Relaxed structures: P63mc MgTe(10-10) on I4/mmm La2O2Te(101)

4 cells of MgTe(10-10) on 5 of La2O2Te(101), with [1-210] along [1-3-1]; the film is strained by +2.8% and +1.2% in the plane and −1.8% along its normal. The learned potential PET-MAD placed the film on the substrate, for up to three pairs of terminations. DFT then relaxed up to 6 Å on each side of the interface, with the rest of the substrate held and the rest of the film rigid, and the same atoms of each slab alone.

The interface (50 La, 40 Mg, 50 O and 65 Te atoms), relaxed in r2SCAN+rVV10:
205
Lattice="-6.1695 -6.8511 0 14.3955 -6.8511 0 0 0 50.4" pbc="T T F"
La 8.226 -13.298 6.672
La -2.057 -6.447 6.672
La 2.056 -6.447 6.672
La 6.169 -6.447 6.672
La 10.282 -6.447 6.672
O 6.169 -12.298 6.808
O -4.113 -5.447 6.808
O 0 -5.447 6.808
O 4.113 -5.447 6.808
O 8.226 -5.447 6.808
Te 0.001 -8.894 7.731
Te 4.114 -8.894 7.731
Te 8.227 -8.894 7.731
Te 12.34 -8.894 7.731
Te 2.057 -2.043 7.731
O 8.226 -12.569 8.772
O -2.056 -5.718 8.772
O 2.057 -5.718 8.772
O 6.17 -5.718 8.772
O 10.283 -5.718 8.772
La 6.17 -11.399 9.023
La 10.283 -11.399 9.023
La 0 -4.548 9.023
La 4.113 -4.548 9.023
La 8.226 -4.548 9.023
La -2.057 -7.463 10.406
La 2.056 -7.463 10.406
La 6.169 -7.463 10.406
La 10.282 -7.463 10.406
La 0 -0.612 10.406
O -4.113 -6.273 10.707
O 0 -6.273 10.707
O 4.113 -6.273 10.707
O 8.226 -6.273 10.707
O 12.339 -6.273 10.707
Te 4.113 -9.998 11.68
Te 8.226 -9.998 11.68
Te -2.057 -3.147 11.68
Te 2.057 -3.147 11.68
Te 6.17 -3.147 11.68
O -2.057 -6.881 12.661
O 2.056 -6.881 12.661
O 6.17 -6.881 12.661
O 10.282 -6.881 12.661
O 0 -0.03 12.661
La 6.17 -12.592 13.02
La -4.113 -5.741 13.02
La 0 -5.741 13.02
La 4.113 -5.741 13.02
La 8.226 -5.741 13.02
La -2.057 -8.639 14.264
La 2.057 -8.639 14.264
La 6.17 -8.639 14.264
La 10.283 -8.639 14.264
La 0 -1.788 14.264
O -4.113 -7.499 14.623
O 0 -7.499 14.623
O 4.113 -7.499 14.623
O 8.226 -7.499 14.623
O 12.339 -7.499 14.623
Te 4.113 -11.233 15.603
Te 8.226 -11.233 15.603
Te -2.057 -4.382 15.603
Te 2.056 -4.382 15.603
Te 6.17 -4.382 15.603
O -2.057 -8.116 16.584
O 2.057 -8.116 16.584
O 6.17 -8.116 16.584
O 10.283 -8.116 16.584
O 0 -1.265 16.584
La -4.113 -6.976 16.943
La 0 -6.976 16.943
La 4.113 -6.976 16.943
La 8.226 -6.976 16.943
La 12.339 -6.976 16.943
La 2.056 -9.874 18.187
La 6.17 -9.874 18.187
La 10.283 -9.874 18.187
La 0 -3.023 18.187
La 4.113 -3.023 18.187
O 0 -8.733 18.546
O 4.113 -8.733 18.546
O 8.226 -8.733 18.546
O 12.339 -8.733 18.546
O 2.057 -1.882 18.546
Te 8.226 -12.468 19.527
Te -2.057 -5.617 19.527
Te 2.056 -5.617 19.527
Te 6.17 -5.617 19.527
Te 10.283 -5.617 19.527
O 6.169 -9.348 20.479
O 10.259 -9.324 20.519
O 0.015 -2.504 20.503
O 4.125 -2.507 20.503
O 2.042 -9.319 20.56
La 4.127 -8.2 20.837
La 8.218 -8.173 20.823
La 12.349 -8.199 20.817
La 2.058 -1.309 20.843
La -0.04 -8.178 20.854
La 6.197 -11.106 22.082
La 10.281 -11.092 22.178
La 0.03 -4.195 22.235
La 4.098 -4.176 22.186
La 8.197 -4.215 22.206
O 4.155 -9.962 22.449
O 8.171 -9.896 22.448
O -2.046 -3.109 22.41
O 6.134 -3.052 22.532
O 2.094 -3.014 22.503
Te 8.117 -13.618 23.21
Te 6.03 -6.894 23.4
Te -2.019 -6.834 23.398
Te 10.309 -6.635 23.798
Te 1.985 -6.536 24.011
O 2.079 -10.196 24.337
O 10.243 -10.184 24.299
O 0.037 -3.281 24.407
O 6.287 -10.611 24.599
O 4.101 -3.591 24.568
La -2.042 -2.355 24.587
La 4.155 -9.461 24.706
La 8.272 -9.252 24.661
La 2.023 -2.276 24.746
La 0.021 -9.33 24.814
Mg 6.451 -12.354 25.478
Mg 4.085 -5.246 25.603
Mg 1.019 -6.234 26.823
Te -5.655 -6.749 26.88
Te 6.522 -5.067 26.97
Te 3.124 -8.088 27.477
Te -2.591 -3.113 27.626
Te -1.189 -7.582 27.8
Te 2.124 -3.942 27.878
Mg 9.957 -7.968 27.984
Te 10.925 -5.439 28.035
Te 7.575 -9.274 28.065
Mg -3.344 -5.765 28.119
Mg 2.415 -10.693 28.329
Mg -0.07 -2.167 28.326
Mg 5.657 -7.248 28.382
Mg -0.383 -8.088 30.519
Mg 2.753 -4.675 30.61
Mg 8.448 -9.934 30.701
Mg 11.571 -6.366 30.69
Te -3.864 -4.979 30.79
Te 1.72 -10.008 30.89
Te 4.843 -6.571 30.911
Te -0.791 -1.454 30.895
Te 6.189 -10.929 31.99
Mg 4.099 -9.025 31.986
Te 9.274 -7.504 31.99
Mg -4.641 -7.313 31.986
Te 0.533 -5.791 31.99
Mg 7.184 -5.6 31.986
Mg -1.556 -3.887 31.986
Te 3.618 -2.366 31.99
Mg 6.926 -11.595 34.604
Te 3.361 -8.36 34.602
Mg 10.011 -8.17 34.604
Te -5.379 -6.647 34.602
Mg 1.271 -6.457 34.604
Te 6.446 -4.935 34.602
Te -2.295 -3.222 34.602
Mg 4.356 -3.031 34.604
Mg 2.557 -10.738 35.86
Te 7.731 -9.217 35.864
Te -1.009 -7.504 35.864
Mg 5.642 -7.313 35.86
Te 10.816 -5.791 35.864
Mg -3.099 -5.6 35.86
Te 2.076 -4.078 35.864
Mg -0.014 -2.174 35.86
Te 1.818 -10.073 38.476
Mg 8.469 -9.882 38.478
Mg -0.272 -8.17 38.478
Te 4.903 -6.647 38.476
Mg 11.553 -6.457 38.478
Te -3.837 -4.935 38.476
Mg 2.813 -4.744 38.478
Te -0.752 -1.509 38.476
Te 6.204 -10.944 39.746
Mg 4.118 -9.045 39.682
Te 9.289 -7.518 39.746
Mg -4.622 -7.333 39.682
Te 0.549 -5.805 39.746
Mg 7.203 -5.62 39.682
Mg -1.537 -3.907 39.682
Te 3.634 -2.38 39.746
Te 3.423 -8.415 42.344
Te -5.317 -6.702 42.344
Te 6.508 -4.99 42.344
Te -2.233 -3.277 42.344
Mg 6.918 -11.591 42.425
Mg 10.003 -8.165 42.425
Mg 1.262 -6.452 42.425
Mg 4.347 -3.027 42.425
Mg 2.934 -11.079 42.965
Mg 6.018 -7.654 42.965
Mg -2.722 -5.941 42.965
Mg 0.363 -2.515 42.965
Te 7.896 -9.371 43.78
Te -0.844 -7.658 43.78
Te 10.981 -5.945 43.78
Te 2.241 -4.232 43.78

The strained slab of P63mc MgTe(10-10) alone (40 Mg and 40 Te atoms), relaxed in r2SCAN+rVV10:
80
Lattice="-6.1695 -6.8511 0 14.3955 -6.8511 0 0 0 30.24" pbc="T T F"
Te 3.513 -8.521 6.57
Te -5.226 -6.807 6.57
Te 6.599 -5.092 6.57
Te -2.141 -3.381 6.57
Mg 7.296 -11.944 7.406
Mg 10.38 -8.519 7.403
Mg 1.639 -6.807 7.408
Mg 4.723 -3.379 7.404
Mg 2.538 -10.742 7.92
Mg 5.62 -7.315 7.92
Mg -3.119 -5.603 7.919
Mg -0.034 -2.178 7.92
Te 7.781 -9.277 8.012
Te -0.96 -7.565 8.013
Te 10.865 -5.852 8.013
Te 2.125 -4.138 8.013
Te 1.827 -10.098 10.607
Te 4.912 -6.672 10.608
Te -3.829 -4.959 10.607
Te -0.744 -1.533 10.607
Mg 8.478 -9.91 10.669
Mg -0.262 -8.198 10.669
Mg 11.563 -6.485 10.67
Mg 2.823 -4.772 10.669
Te 6.174 -10.934 11.881
Mg 4.085 -9.03 11.877
Te 9.259 -7.509 11.881
Mg -4.655 -7.318 11.877
Te 0.519 -5.796 11.881
Mg 7.17 -5.605 11.877
Mg -1.571 -3.892 11.877
Te 3.604 -2.371 11.881
Mg 6.912 -11.6 14.495
Te 3.346 -8.365 14.492
Mg 9.996 -8.175 14.495
Te -5.394 -6.652 14.492
Mg 1.256 -6.462 14.495
Te 6.431 -4.94 14.492
Te -2.309 -3.227 14.492
Mg 4.341 -3.036 14.495
Mg 2.542 -10.743 15.751
Te 7.717 -9.222 15.755
Te -1.024 -7.509 15.755
Mg 5.627 -7.318 15.751
Te 10.801 -5.796 15.755
Mg -3.113 -5.605 15.751
Te 2.061 -4.083 15.755
Mg -0.028 -2.179 15.751
Te 1.804 -10.078 18.367
Mg 8.454 -9.887 18.369
Mg -0.286 -8.175 18.369
Te 4.889 -6.652 18.367
Mg 11.539 -6.462 18.369
Te -3.852 -4.939 18.367
Mg 2.799 -4.749 18.369
Te -0.767 -1.514 18.367
Te 6.19 -10.949 19.637
Mg 4.104 -9.05 19.573
Te 9.274 -7.523 19.637
Mg -4.637 -7.338 19.573
Te 0.534 -5.81 19.637
Mg 7.188 -5.625 19.573
Mg -1.552 -3.912 19.573
Te 3.619 -2.385 19.637
Te 3.408 -8.42 22.235
Te -5.332 -6.707 22.235
Te 6.493 -4.995 22.235
Te -2.247 -3.282 22.235
Mg 6.903 -11.596 22.316
Mg 9.988 -8.17 22.316
Mg 1.248 -6.457 22.316
Mg 4.333 -3.032 22.316
Mg 2.919 -11.084 22.856
Mg 6.004 -7.658 22.856
Mg -2.736 -5.946 22.856
Mg 0.348 -2.52 22.856
Te 7.881 -9.376 23.671
Te -0.859 -7.663 23.671
Te 10.966 -5.95 23.671
Te 2.226 -4.237 23.671
